Relaxed structures from a DFT study of a vacancy of S beside a vacancy of S in free-standing monolayer PdS2 (pentagonal)

They can include metastable forms and reference structures, such as a clean host or a free molecule. Learned potentials proposed many of the starting structures, and made any amorphous part.

A slab (Pd24S46, charge +2), relaxed in r2SCAN+rVV10:
70
Lattice="16.2222 11.0517 0 -16.2222 11.0517 0 0 0 17" pbc="T T F"
S -13.572 9.515 7.734
S -6.54 6.74 7.834
S -1.132 6.728 7.846
S -8.136 9.521 7.82
S -2.713 9.511 7.814
S 13.496 9.567 7.836
S -6.542 12.276 7.837
S -1.121 12.281 7.84
S -8.14 15.043 7.845
S -2.726 15.041 7.805
S -1.101 17.818 7.816
S 4.284 17.776 7.824
S -2.705 3.924 7.932
S 2.66 3.978 7.875
S 4.24 6.756 7.905
S 9.68 6.77 7.869
S 2.674 9.514 7.887
S 8.086 9.521 7.867
S -11.964 12.277 7.854
S 4.272 12.286 7.874
S 9.698 12.303 7.891
S 8.103 15.036 7.898
S 2.676 15.051 7.898
Pd -11.404 8.895 8.42
Pd -14.098 11.675 8.396
Pd -0.591 19.949 8.423
Pd 4.811 3.364 8.513
Pd -8.689 6.144 8.5
Pd -3.29 6.126 8.463
Pd 2.101 6.129 8.531
Pd 7.533 6.144 8.502
Pd -5.985 8.9 8.462
Pd -0.575 8.894 8.509
Pd 4.828 8.908 8.527
Pd 10.256 8.924 8.49
Pd -8.699 11.673 8.478
Pd -3.277 11.668 8.468
Pd 2.121 11.671 8.527
Pd 7.544 11.666 8.524
Pd -5.983 14.431 8.474
Pd -0.582 14.446 8.485
Pd 4.829 14.439 8.536
Pd -3.256 17.211 8.466
Pd 2.134 17.212 8.53
Pd -0.564 3.39 8.568
Pd 12.944 11.666 8.606
Pd 10.248 14.445 8.582
S 5.387 5.518 9.134
S -9.259 8.303 9.102
S -3.831 8.288 9.096
S -10.854 11.037 9.112
S -5.427 11.053 9.125
S 10.81 11.063 9.149
S -9.241 13.819 9.136
S -3.829 13.824 9.111
S -5.395 16.583 9.097
S -0.024 16.611 9.147
S -3.814 19.362 9.123
S 1.549 19.414 9.064
S 1.57 2.723 9.16
S -0.056 5.521 9.177
S -5.439 5.564 9.174
S 1.569 8.298 9.191
S 6.984 8.297 9.157
S -0.035 11.058 9.153
S 5.385 11.064 9.163
S 1.556 13.828 9.18
S 6.98 13.819 9.181
S 5.384 16.599 9.164
S -3.806 2.774 9.266

A slab (Pd24S46), relaxed in r2SCAN+rVV10:
70
Lattice="16.2222 11.0517 0 -16.2222 11.0517 0 0 0 17" pbc="T T F"
S -13.562 9.471 7.739
S 9.684 6.774 7.844
S -8.14 9.518 7.835
S -2.723 9.518 7.839
S -6.558 12.291 7.847
S -1.125 12.288 7.846
S -8.143 15.047 7.847
S -2.715 15.068 7.817
S 4.272 17.789 7.829
S -1.103 17.87 7.841
S 2.622 3.942 7.917
S -2.757 3.952 7.872
S -1.133 6.721 7.855
S 4.242 6.736 7.892
S -6.54 6.752 7.856
S 2.673 9.498 7.891
S 8.106 9.521 7.864
S 13.598 9.66 7.858
S -12.02 12.275 7.865
S 4.271 12.271 7.872
S 9.719 12.294 7.886
S 2.68 15.038 7.865
S 8.099 15.038 7.871
Pd -14.176 11.631 8.349
Pd -11.402 8.904 8.438
Pd -0.529 20.011 8.443
Pd 4.789 3.358 8.52
Pd -8.69 6.143 8.497
Pd -3.28 6.138 8.492
Pd 2.093 6.101 8.538
Pd 7.533 6.144 8.498
Pd -5.99 8.914 8.485
Pd -0.58 8.888 8.506
Pd 4.827 8.894 8.52
Pd 10.274 8.929 8.479
Pd -8.716 11.674 8.475
Pd -3.28 11.682 8.473
Pd 2.121 11.658 8.524
Pd 7.559 11.665 8.52
Pd -5.985 14.446 8.477
Pd 4.831 14.425 8.51
Pd -0.579 14.452 8.49
Pd -3.25 17.24 8.457
Pd 2.123 17.203 8.503
Pd -0.629 3.326 8.551
Pd 13.022 11.712 8.65
Pd 10.243 14.434 8.56
S 1.465 2.629 9.138
S -0.054 5.468 9.15
S -9.257 8.3 9.124
S -3.838 8.301 9.13
S 6.985 8.293 9.148
S -10.876 11.044 9.111
S 5.4 11.049 9.149
S -5.43 11.068 9.123
S -0.034 11.052 9.15
S 10.863 11.064 9.135
S -9.263 13.818 9.131
S -3.831 13.842 9.106
S -5.399 16.604 9.104
S -0.026 16.621 9.14
S 5.383 16.586 9.139
S -3.779 19.4 9.081
S 1.6 19.387 9.124
S -5.429 5.549 9.166
S 5.381 5.514 9.152
S 1.556 8.272 9.179
S 1.564 13.823 9.157
S 6.982 13.82 9.16
S -3.819 2.817 9.261

A slab (Pd24S46, net moment 2 μB), relaxed in r2SCAN+rVV10:
70
Lattice="16.2222 11.0517 0 -16.2222 11.0517 0 0 0 17" pbc="T T F"
S -13.536 9.44 7.671
S 9.678 6.798 7.844
S -8.134 9.518 7.791
S -2.723 9.524 7.833
S -12.012 12.272 7.806
S -6.552 12.303 7.801
S -1.115 12.29 7.849
S -8.144 15.059 7.819
S -2.695 15.082 7.8
S 4.297 17.761 7.8
S 2.595 3.917 7.95
S -2.807 3.958 7.909
S -1.153 6.727 7.863
S 4.23 6.727 7.945
S -6.542 6.753 7.852
S 2.675 9.487 7.94
S 8.104 9.529 7.924
S 13.645 9.717 7.899
S 4.278 12.258 7.923
S 2.69 15.019 7.876
S 8.088 15.031 7.91
S -1.076 17.888 7.865
S 9.708 12.305 7.959
Pd -14.165 11.558 8.285
Pd -11.379 8.888 8.378
Pd -8.709 11.675 8.424
Pd -5.983 14.458 8.439
Pd -3.23 17.256 8.43
Pd -0.699 3.307 8.513
Pd 4.778 3.341 8.513
Pd -8.69 6.145 8.503
Pd 7.533 6.144 8.507
Pd -3.302 6.153 8.509
Pd -5.991 8.923 8.459
Pd -0.589 8.888 8.515
Pd 10.288 8.948 8.495
Pd -3.277 11.69 8.452
Pd 4.834 14.418 8.549
Pd -0.568 14.453 8.493
Pd 2.146 17.188 8.491
Pd -0.457 20.034 8.481
Pd 2.074 6.085 8.576
Pd 4.827 8.883 8.575
Pd 2.12 11.651 8.559
Pd 7.552 11.666 8.588
Pd 10.222 14.453 8.626
Pd 13.009 11.783 8.713
S -10.866 11.035 9.048
S 1.419 2.572 9.098
S -0.082 5.451 9.136
S -9.245 8.31 9.097
S -3.846 8.32 9.13
S -5.434 11.081 9.089
S -9.262 13.811 9.089
S -3.83 13.854 9.072
S -5.384 16.615 9.067
S -0.003 16.615 9.139
S -3.75 19.426 9.053
S 1.649 19.383 9.088
S 5.386 5.491 9.169
S -5.452 5.58 9.202
S 1.538 8.258 9.209
S 6.988 8.282 9.196
S 5.395 11.038 9.212
S -0.041 11.051 9.161
S 10.857 11.069 9.198
S 1.567 13.818 9.175
S 6.978 13.824 9.219
S 5.385 16.589 9.154
S -3.841 2.85 9.329

A slab (Pd24S46, charge +1, net moment 1 μB), relaxed in r2SCAN+rVV10:
70
Lattice="16.2222 11.0517 0 -16.2222 11.0517 0 0 0 17" pbc="T T F"
S -13.57 9.494 7.74
S -6.54 6.744 7.841
S 9.681 6.773 7.845
S -8.139 9.518 7.813
S -2.714 9.513 7.818
S 13.543 9.607 7.849
S -6.551 12.284 7.824
S -1.12 12.284 7.839
S -8.142 15.046 7.833
S -2.719 15.054 7.803
S -1.102 17.845 7.83
S 4.277 17.782 7.827
S -2.727 3.936 7.902
S 2.646 3.966 7.893
S -1.131 6.725 7.851
S 4.244 6.748 7.9
S 2.676 9.508 7.899
S 8.092 9.522 7.865
S -11.992 12.277 7.856
S 4.272 12.278 7.887
S 9.705 12.298 7.889
S 2.68 15.045 7.89
S 8.101 15.035 7.888
Pd -11.405 8.899 8.428
Pd -14.136 11.658 8.371
Pd -0.566 19.977 8.443
Pd 4.803 3.363 8.513
Pd -8.689 6.143 8.497
Pd -3.285 6.13 8.475
Pd 2.1 6.118 8.536
Pd 7.533 6.144 8.495
Pd -5.987 8.907 8.461
Pd -0.576 8.892 8.507
Pd 4.829 8.901 8.532
Pd 10.262 8.926 8.479
Pd -8.708 11.673 8.461
Pd -3.278 11.674 8.458
Pd 2.122 11.665 8.536
Pd 7.551 11.665 8.531
Pd -5.985 14.439 8.46
Pd -0.58 14.448 8.485
Pd 4.831 14.432 8.532
Pd -3.255 17.223 8.456
Pd 2.129 17.209 8.52
Pd -0.592 3.357 8.558
Pd 12.984 11.686 8.628
Pd 10.245 14.44 8.569
S 1.526 2.683 9.145
S 5.387 5.516 9.146
S -9.258 8.303 9.105
S -3.836 8.294 9.102
S -10.861 11.04 9.104
S -5.429 11.061 9.106
S 10.836 11.062 9.139
S -9.249 13.818 9.124
S -3.833 13.831 9.095
S -5.4 16.593 9.092
S -0.025 16.615 9.143
S -3.803 19.376 9.1
S 1.573 19.401 9.1
S -0.052 5.494 9.161
S -5.434 5.557 9.168
S 1.562 8.286 9.19
S 6.987 8.293 9.157
S -0.036 11.056 9.153
S 5.395 11.055 9.169
S 1.558 13.826 9.175
S 6.982 13.82 9.18
S 5.384 16.594 9.153
S -3.814 2.792 9.26

A slab (Pd24S46, charge +1, net moment 1 μB), relaxed in HSE06:
70
Lattice="16.2796 11.0471 0 -16.2796 11.0471 0 0 0 17" pbc="T T F"
S -13.606 9.51 7.777
S 13.555 9.559 7.839
S -2.733 15.038 7.824
S -1.124 17.824 7.827
S 4.286 17.782 7.844
S -2.712 3.941 7.932
S 2.679 3.979 7.911
S -6.569 6.744 7.868
S -1.14 6.722 7.893
S 4.261 6.747 7.913
S 9.706 6.762 7.859
S -8.161 9.516 7.851
S -2.718 9.505 7.859
S 2.696 9.508 7.907
S 8.123 9.511 7.871
S -12.035 12.273 7.891
S -6.583 12.274 7.862
S -1.137 12.276 7.863
S 4.282 12.275 7.888
S 9.731 12.29 7.886
S -8.166 15.037 7.861
S 2.696 15.044 7.89
S 8.139 15.032 7.895
Pd -11.445 8.9 8.445
Pd -14.172 11.67 8.426
Pd -0.588 19.961 8.415
Pd 4.831 3.372 8.524
Pd -8.72 6.142 8.498
Pd -3.293 6.126 8.5
Pd 2.119 6.128 8.547
Pd 7.559 6.142 8.501
Pd -6.009 8.902 8.482
Pd -0.574 8.891 8.521
Pd 4.848 8.903 8.526
Pd 10.287 8.912 8.478
Pd -8.737 11.67 8.486
Pd -3.292 11.666 8.477
Pd 2.131 11.666 8.524
Pd 7.576 11.661 8.513
Pd -6.009 14.429 8.475
Pd -0.587 14.441 8.48
Pd 4.848 14.429 8.516
Pd -3.279 17.204 8.454
Pd 2.133 17.205 8.5
Pd -0.571 3.37 8.584
Pd 13.011 11.663 8.575
Pd 10.283 14.431 8.554
S 5.414 5.522 9.142
S -9.3 8.299 9.102
S -3.857 8.288 9.109
S 7.005 8.295 9.14
S -10.892 11.04 9.112
S -5.443 11.056 9.112
S -0.024 11.056 9.138
S 5.422 11.057 9.138
S 10.873 11.059 9.11
S -9.285 13.819 9.129
S -3.857 13.823 9.093
S 1.557 13.827 9.141
S 7 13.816 9.147
S -5.422 16.585 9.088
S -0.02 16.61 9.108
S 5.409 16.587 9.129
S -3.841 19.353 9.09
S 1.552 19.391 9.07
S 1.564 2.726 9.162
S -3.837 2.774 9.223
S -5.448 5.549 9.154
S -0.037 5.508 9.173
S 1.572 8.294 9.176

A slab (Pd24S46), relaxed in HSE06:
70
Lattice="16.2796 11.0471 0 -16.2796 11.0471 0 0 0 17" pbc="T T F"
S -13.598 9.478 7.771
S -2.724 15.058 7.842
S 4.28 17.789 7.846
S 2.65 3.949 7.916
S -2.75 3.958 7.902
S -6.568 6.75 7.881
S -1.141 6.718 7.886
S 4.258 6.738 7.9
S 9.711 6.766 7.867
S -8.16 9.516 7.863
S -2.725 9.511 7.87
S 2.693 9.498 7.9
S 8.141 9.514 7.878
S 13.626 9.624 7.881
S -12.063 12.272 7.885
S -6.588 12.283 7.874
S -1.139 12.282 7.866
S 4.282 12.267 7.881
S 9.746 12.283 7.896
S -8.165 15.038 7.871
S 2.698 15.034 7.87
S 8.137 15.033 7.886
S -1.126 17.858 7.857
Pd -11.442 8.905 8.447
Pd -14.221 11.636 8.376
Pd -0.544 20.004 8.444
Pd 4.813 3.364 8.518
Pd -8.72 6.142 8.499
Pd -3.288 6.135 8.511
Pd 2.11 6.108 8.533
Pd 7.559 6.142 8.501
Pd -6.01 8.909 8.496
Pd -0.578 8.887 8.511
Pd 4.847 8.894 8.514
Pd 10.305 8.919 8.484
Pd -8.745 11.67 8.487
Pd -3.292 11.674 8.482
Pd 2.131 11.658 8.515
Pd 7.584 11.66 8.512
Pd -6.008 14.437 8.486
Pd -0.583 14.446 8.487
Pd 4.849 14.422 8.501
Pd -3.271 17.225 8.467
Pd 2.127 17.197 8.487
Pd -0.616 3.329 8.555
Pd 13.06 11.697 8.625
Pd 10.281 14.425 8.552
S 1.492 2.662 9.121
S -0.035 5.475 9.142
S 5.408 5.518 9.135
S -9.298 8.297 9.112
S -3.859 8.298 9.127
S 7.004 8.293 9.131
S -10.907 11.046 9.105
S 5.426 11.049 9.126
S -5.442 11.064 9.117
S -0.023 11.051 9.131
S 10.901 11.058 9.117
S -9.302 13.816 9.122
S -3.854 13.834 9.098
S 1.564 13.821 9.127
S 7 13.815 9.135
S -5.419 16.594 9.1
S -0.019 16.615 9.112
S 5.407 16.581 9.116
S -3.811 19.383 9.086
S 1.59 19.374 9.098
S -3.843 2.807 9.229
S -5.44 5.542 9.152
S 1.562 8.275 9.157

A slab (Pd24S46, net moment 2 μB), relaxed in HSE06:
70
Lattice="16.2796 11.0471 0 -16.2796 11.0471 0 0 0 17" pbc="T T F"
S -13.548 9.51 7.701
S -1.157 17.785 7.724
S 9.7 6.747 7.835
S 8.112 9.516 7.849
S 13.541 9.612 7.816
S -2.735 15.025 7.813
S 2.692 15.057 7.846
S 4.288 17.795 7.807
S -6.557 6.739 7.901
S 4.269 6.743 7.915
S -8.145 9.511 7.879
S -2.722 9.493 7.897
S 2.69 9.509 7.899
S -12.004 12.292 7.895
S -6.571 12.267 7.889
S -1.145 12.265 7.862
S 4.276 12.281 7.852
S 9.719 12.294 7.888
S -8.161 15.033 7.88
S 8.13 15.039 7.877
S -2.719 3.898 8.012
S 2.683 3.98 7.98
S -1.125 6.72 7.977
Pd -0.61 19.965 8.339
Pd -11.422 8.903 8.42
Pd 10.278 8.902 8.439
Pd -14.116 11.66 8.39
Pd -3.291 17.19 8.405
Pd 2.124 17.225 8.435
Pd -8.72 6.142 8.5
Pd 7.559 6.142 8.501
Pd -6 8.894 8.521
Pd -0.578 8.898 8.548
Pd 4.845 8.905 8.511
Pd -8.723 11.666 8.508
Pd -3.292 11.657 8.502
Pd 2.131 11.674 8.497
Pd 7.562 11.666 8.494
Pd -6.005 14.426 8.49
Pd -0.583 14.434 8.452
Pd 4.839 14.437 8.479
Pd 4.841 3.382 8.564
Pd -3.284 6.107 8.565
Pd 2.13 6.142 8.596
Pd 12.954 11.671 8.611
Pd 10.261 14.428 8.58
Pd -0.55 3.368 8.661
S -0.036 16.612 9.024
S -3.844 19.351 9.022
S 1.559 19.433 8.988
S -9.291 8.293 9.123
S 7 8.299 9.123
S -10.88 11.038 9.113
S 10.842 11.04 9.107
S -5.437 11.05 9.148
S -0.016 11.067 9.137
S 5.409 11.065 9.112
S -3.851 13.822 9.101
S 1.561 13.838 9.102
S 6.984 13.821 9.121
S -5.43 16.588 9.087
S 5.397 16.592 9.099
S 1.577 2.672 9.186
S -5.449 5.537 9.193
S 5.418 5.538 9.167
S -3.853 8.275 9.153
S 1.574 8.306 9.188
S -9.273 13.815 9.153
S -3.892 2.774 9.299
S -0.005 5.547 9.277

A slab (Pd24S46, charge +2), relaxed in HSE06:
70
Lattice="16.2796 11.0471 0 -16.2796 11.0471 0 0 0 17" pbc="T T F"
S 13.493 9.5 7.714
S -6.573 6.737 7.845
S 9.697 6.759 7.838
S -8.163 9.515 7.835
S -2.707 9.497 7.839
S -13.609 9.554 7.808
S -6.578 12.267 7.837
S -8.169 15.036 7.846
S -2.739 15.015 7.782
S -1.115 17.78 7.762
S -1.131 6.723 7.907
S 4.256 6.752 7.947
S 2.696 9.517 7.93
S 8.102 9.509 7.862
S -12.013 12.272 7.931
S -1.131 12.268 7.85
S 4.281 12.282 7.906
S 9.707 12.298 7.862
S 8.134 15.03 7.901
S 2.694 15.053 7.92
S 4.293 17.776 7.856
S -2.66 3.921 7.971
S 2.689 3.992 7.962
Pd -0.629 19.918 8.322
Pd 10.275 8.91 8.442
Pd 12.955 11.637 8.446
Pd -6.009 14.423 8.446
Pd -3.282 17.186 8.405
Pd -8.72 6.142 8.499
Pd -3.296 6.118 8.48
Pd 7.559 6.142 8.498
Pd -11.444 8.895 8.455
Pd -6.008 8.895 8.456
Pd -0.57 8.896 8.536
Pd 4.848 8.908 8.55
Pd -8.726 11.67 8.482
Pd -3.29 11.658 8.457
Pd 2.129 11.674 8.541
Pd 7.565 11.661 8.515
Pd -0.591 14.435 8.463
Pd 4.847 14.436 8.542
Pd 10.283 14.435 8.543
Pd 2.135 17.214 8.521
Pd 4.843 3.374 8.554
Pd 2.121 6.146 8.593
Pd -14.117 11.694 8.554
Pd -0.532 3.414 8.678
S -5.417 16.579 9.049
S -3.851 19.339 9.037
S 1.499 19.411 9.028
S -5.454 5.554 9.143
S -9.295 8.301 9.096
S -3.856 8.279 9.08
S -10.868 11.033 9.136
S -5.442 11.049 9.091
S -0.03 11.064 9.148
S 10.851 11.058 9.067
S -9.263 13.822 9.134
S -3.857 13.815 9.067
S -0.03 16.609 9.093
S -3.832 2.73 9.191
S 5.422 5.526 9.159
S -0.045 5.552 9.236
S 1.578 8.317 9.215
S 7.008 8.295 9.151
S 5.417 11.064 9.16
S 1.545 13.834 9.16
S 7.002 13.816 9.162
S 5.413 16.594 9.153
S 1.626 2.784 9.286

A slab (Pd24S46, charge -1, net moment 1 μB), relaxed in r2SCAN+rVV10:
70
Lattice="16.2222 11.0517 0 -16.2222 11.0517 0 0 0 17" pbc="T T F"
S -13.537 9.42 7.673
S 9.68 6.801 7.827
S -8.136 9.515 7.788
S -2.727 9.524 7.834
S -12.05 12.271 7.822
S -6.559 12.31 7.788
S -1.114 12.291 7.839
S -8.148 15.062 7.81
S -2.688 15.096 7.784
S 4.29 17.765 7.797
S -2.831 3.968 7.891
S -1.151 6.719 7.869
S 4.224 6.717 7.944
S -6.542 6.756 7.856
S 2.672 9.475 7.946
S 8.116 9.531 7.926
S 13.71 9.777 7.88
S 4.278 12.249 7.924
S 2.692 15.009 7.855
S 8.084 15.031 7.897
S -1.073 17.915 7.865
S 2.561 3.886 7.988
S 9.717 12.303 7.958
Pd -14.21 11.526 8.287
Pd -11.378 8.892 8.376
Pd -8.717 11.675 8.41
Pd -3.277 11.696 8.437
Pd -5.984 14.465 8.423
Pd -3.222 17.272 8.409
Pd -0.739 3.267 8.533
Pd 4.761 3.336 8.518
Pd -8.69 6.144 8.498
Pd 7.532 6.144 8.499
Pd -3.298 6.158 8.52
Pd -5.993 8.929 8.457
Pd -0.592 8.883 8.512
Pd 10.303 8.952 8.48
Pd 4.834 14.411 8.538
Pd -0.566 14.456 8.482
Pd 2.14 17.18 8.476
Pd -0.419 20.072 8.465
Pd 2.064 6.067 8.587
Pd 4.825 8.874 8.574
Pd 2.119 11.643 8.557
Pd 7.559 11.665 8.587
Pd 10.219 14.448 8.622
Pd 13.052 11.814 8.713
S -10.875 11.037 9.041
S -3.829 13.864 9.049
S -3.719 19.454 9.009
S 1.354 2.512 9.118
S -0.085 5.424 9.132
S -9.242 8.308 9.099
S -3.85 8.33 9.138
S -5.435 11.09 9.071
S -9.274 13.809 9.072
S -5.382 16.623 9.052
S -0.008 16.619 9.126
S 5.383 16.583 9.139
S 1.672 19.37 9.108
S 5.384 5.487 9.171
S -5.449 5.575 9.199
S 1.529 8.243 9.211
S 6.989 8.278 9.188
S -0.044 11.048 9.153
S 5.4 11.03 9.209
S 10.892 11.068 9.176
S 1.568 13.815 9.159
S 6.978 13.824 9.208
S -3.845 2.868 9.327

A slab (Pd24S46, charge -1, net moment 3 μB), relaxed in r2SCAN+rVV10:
70
Lattice="16.2222 11.0517 0 -16.2222 11.0517 0 0 0 17" pbc="T T F"
S -13.547 9.462 7.656
S -11.944 12.307 7.739
S 9.671 6.78 7.819
S -8.126 9.509 7.768
S -2.72 9.512 7.833
S -6.534 12.295 7.767
S -1.116 12.28 7.838
S -8.137 15.06 7.802
S -2.706 15.059 7.782
S -1.114 17.84 7.79
S 4.277 17.778 7.799
S -2.772 3.938 7.945
S 2.632 3.959 7.937
S -6.537 6.74 7.854
S -1.126 6.728 7.902
S 4.252 6.74 7.932
S 2.675 9.502 7.934
S 8.082 9.533 7.921
S 13.592 9.689 7.915
S 4.275 12.268 7.928
S 2.686 15.03 7.87
S 8.091 15.027 7.917
S 9.688 12.286 7.997
Pd -14.092 11.622 8.252
Pd -11.384 8.901 8.358
Pd -5.986 8.912 8.45
Pd -8.685 11.669 8.396
Pd -3.276 11.676 8.445
Pd -5.981 14.448 8.422
Pd -3.261 17.224 8.409
Pd -0.533 19.968 8.439
Pd 4.814 3.368 8.495
Pd -8.69 6.144 8.497
Pd -3.287 6.14 8.516
Pd 7.532 6.144 8.499
Pd -0.586 8.896 8.526
Pd 10.25 8.92 8.504
Pd -0.572 14.444 8.473
Pd 4.829 14.429 8.546
Pd 2.129 17.2 8.481
Pd -0.624 3.371 8.559
Pd 2.104 6.116 8.589
Pd 4.823 8.893 8.577
Pd 2.118 11.664 8.553
Pd 7.528 11.672 8.601
Pd 10.226 14.44 8.638
Pd 12.935 11.719 8.747
S -10.845 11.054 9
S 1.473 2.6 9.083
S -9.248 8.313 9.077
S -3.845 8.309 9.127
S -5.433 11.072 9.07
S -9.239 13.807 9.077
S -3.833 13.838 9.065
S -5.41 16.6 9.067
S -0.032 16.612 9.096
S 5.38 16.601 9.141
S -3.79 19.382 9.061
S 1.614 19.401 9.054
S -0.043 5.499 9.208
S 5.394 5.509 9.18
S -5.436 5.562 9.197
S 1.549 8.281 9.217
S 6.98 8.281 9.196
S 5.376 11.046 9.231
S -0.042 11.059 9.16
S 1.562 13.828 9.165
S 6.969 13.832 9.227
S -3.834 2.827 9.344
S 10.786 11.033 9.258

A slab (Pd24S46, charge -1, net moment 3 μB), relaxed in HSE06:
70
Lattice="16.2796 11.0471 0 -16.2796 11.0471 0 0 0 17" pbc="T T F"
S -13.58 9.457 7.706
S -8.147 9.506 7.817
S -11.972 12.304 7.762
S -6.559 12.286 7.82
S -8.154 15.048 7.845
S -2.718 15.045 7.836
S -1.141 17.804 7.812
S 4.282 17.779 7.834
S -2.773 3.953 7.938
S 2.663 3.964 7.932
S -6.568 6.742 7.878
S -1.134 6.736 7.916
S 4.272 6.74 7.923
S 9.702 6.765 7.851
S -2.726 9.511 7.869
S 2.693 9.503 7.921
S 8.116 9.524 7.923
S 13.616 9.642 7.924
S -1.135 12.274 7.868
S 4.282 12.267 7.923
S 2.701 15.027 7.879
S 8.125 15.025 7.919
S 9.711 12.273 7.996
Pd -14.127 11.629 8.293
Pd -11.425 8.901 8.39
Pd -8.712 11.664 8.429
Pd -3.284 17.207 8.444
Pd -0.548 19.942 8.445
Pd -0.614 3.389 8.548
Pd 4.841 3.375 8.497
Pd -8.721 6.142 8.502
Pd -3.294 6.14 8.516
Pd 7.559 6.142 8.506
Pd -6.006 8.907 8.474
Pd -0.585 8.898 8.523
Pd 10.277 8.909 8.512
Pd -3.289 11.669 8.477
Pd 2.128 11.662 8.535
Pd -6.001 14.438 8.461
Pd -0.576 14.433 8.487
Pd 4.845 14.425 8.533
Pd 2.132 17.192 8.486
Pd 2.123 6.125 8.563
Pd 4.841 8.894 8.551
Pd 7.551 11.667 8.579
Pd 10.263 14.431 8.612
Pd 12.967 11.704 8.707
S -10.872 11.059 9.008
S 1.501 2.642 9.076
S -9.287 8.307 9.084
S -3.863 8.304 9.127
S -5.443 11.064 9.087
S -0.026 11.057 9.144
S -9.278 13.806 9.085
S -3.854 13.828 9.091
S 1.565 13.821 9.141
S -5.433 16.592 9.089
S -0.028 16.597 9.088
S 5.406 16.59 9.126
S -3.824 19.369 9.072
S 1.611 19.379 9.061
S -0.021 5.524 9.189
S 5.417 5.518 9.16
S -5.444 5.552 9.168
S 1.556 8.285 9.175
S 6.993 8.284 9.167
S 5.399 11.046 9.191
S 10.813 11.028 9.241
S 6.987 13.826 9.189
S -3.861 2.827 9.294

A slab (Pd24S46, charge -2, net moment 2 μB), relaxed in r2SCAN+rVV10:
70
Lattice="16.2222 11.0517 0 -16.2222 11.0517 0 0 0 17" pbc="T T F"
S -13.54 9.443 7.631
S -11.968 12.308 7.741
S 9.675 6.785 7.817
S -8.124 9.507 7.776
S -2.726 9.514 7.85
S -6.533 12.303 7.766
S -1.115 12.282 7.836
S 2.69 15.018 7.841
S -8.136 15.064 7.801
S -2.701 15.074 7.774
S 4.279 17.78 7.784
S -1.11 17.867 7.79
S -6.532 6.745 7.876
S -1.129 6.722 7.917
S 4.248 6.733 7.927
S 2.672 9.491 7.938
S 8.094 9.536 7.929
S 13.651 9.757 7.91
S 4.276 12.259 7.925
S 8.088 15.029 7.914
S -2.799 3.949 7.953
S 2.602 3.93 7.965
S 9.697 12.287 8.01
Pd -14.121 11.594 8.23
Pd -11.379 8.903 8.345
Pd -8.688 11.67 8.391
Pd -3.274 11.684 8.447
Pd -5.978 14.456 8.421
Pd -3.25 17.243 8.399
Pd -0.498 20.002 8.41
Pd 4.801 3.363 8.495
Pd -8.689 6.146 8.5
Pd -3.286 6.149 8.547
Pd 7.533 6.146 8.497
Pd -5.986 8.92 8.466
Pd -0.588 8.892 8.53
Pd 10.265 8.929 8.501
Pd 2.118 11.657 8.549
Pd -0.568 14.449 8.464
Pd 4.83 14.422 8.532
Pd 2.129 17.193 8.453
Pd -0.664 3.335 8.588
Pd 2.095 6.099 8.593
Pd 4.822 8.886 8.574
Pd 7.533 11.672 8.605
Pd 10.222 14.439 8.654
Pd 12.969 11.752 8.765
S -10.852 11.056 8.985
S -3.758 19.412 9.029
S 1.64 19.393 9.046
S 1.413 2.536 9.085
S -9.245 8.314 9.085
S -5.432 11.084 9.072
S -9.25 13.807 9.066
S 1.569 13.827 9.147
S -3.828 13.851 9.058
S -5.404 16.61 9.067
S -0.03 16.618 9.078
S 5.376 16.597 9.124
S -0.044 5.471 9.2
S 5.391 5.506 9.178
S -5.436 5.562 9.216
S -3.846 8.324 9.158
S 1.544 8.267 9.22
S 6.98 8.279 9.194
S 5.378 11.039 9.23
S -0.041 11.059 9.158
S 6.968 13.834 9.222
S 10.816 11.035 9.252
S -3.839 2.847 9.369

A slab (Pd24S46, charge -2), relaxed in r2SCAN+rVV10:
70
Lattice="16.2222 11.0517 0 -16.2222 11.0517 0 0 0 17" pbc="T T F"
S -1.248 17.729 7.548
S -13.47 9.534 7.611
S -11.917 12.362 7.896
S -2.773 15.013 7.88
S 4.218 17.851 7.885
S -2.774 3.945 8.03
S -6.544 6.753 8.046
S -8.125 9.527 8.006
S -2.725 9.489 8.037
S -1.143 12.243 7.967
S -6.536 12.302 8.038
S 4.261 12.291 8.023
S 2.657 15.119 7.952
S 8.099 15.053 8.018
S -1.122 6.697 8.065
S 9.696 6.767 8.095
S 2.678 9.496 8.126
S 8.155 9.527 8.115
S 13.877 9.73 8.088
S 9.742 12.282 8.08
S -8.126 15.076 8.093
S 2.607 3.914 8.18
S 4.255 6.734 8.179
Pd -14.088 11.616 8.32
Pd 1.988 17.318 8.406
Pd -11.397 8.945 8.488
Pd -0.596 14.439 8.499
Pd -3.289 17.198 8.467
Pd -8.714 6.161 8.633
Pd -8.693 11.681 8.644
Pd -3.284 11.651 8.649
Pd 4.8 14.47 8.614
Pd -0.677 3.216 8.691
Pd 4.81 3.384 8.736
Pd -3.274 6.126 8.685
Pd -5.989 8.911 8.677
Pd -0.577 8.868 8.703
Pd 10.354 8.925 8.659
Pd 2.116 11.684 8.675
Pd 7.572 11.679 8.704
Pd -5.976 14.448 8.7
Pd 10.241 14.426 8.738
Pd -0.213 21.377 8.652
Pd 2.091 6.077 8.788
Pd 7.543 6.164 8.77
Pd 4.836 8.909 8.753
Pd 13.126 11.735 8.791
S -0.16 16.679 8.93
S 1.404 19.667 8.864
S -10.875 11.08 9.18
S 1.529 13.883 9.216
S 5.32 16.637 9.209
S -3.65 19.38 9.158
S 1.396 2.472 9.274
S -0.051 5.382 9.307
S -5.427 5.535 9.345
S -9.278 8.311 9.263
S -3.842 8.285 9.335
S -5.428 11.062 9.319
S -0.037 11.055 9.295
S 5.401 11.085 9.319
S 10.966 11.052 9.27
S -9.256 13.814 9.334
S -3.813 13.825 9.265
S 6.949 13.847 9.279
S -5.378 16.604 9.348
S -3.808 2.816 9.415
S 1.545 8.258 9.403
S 7.001 8.319 9.395
S 5.393 5.528 9.452
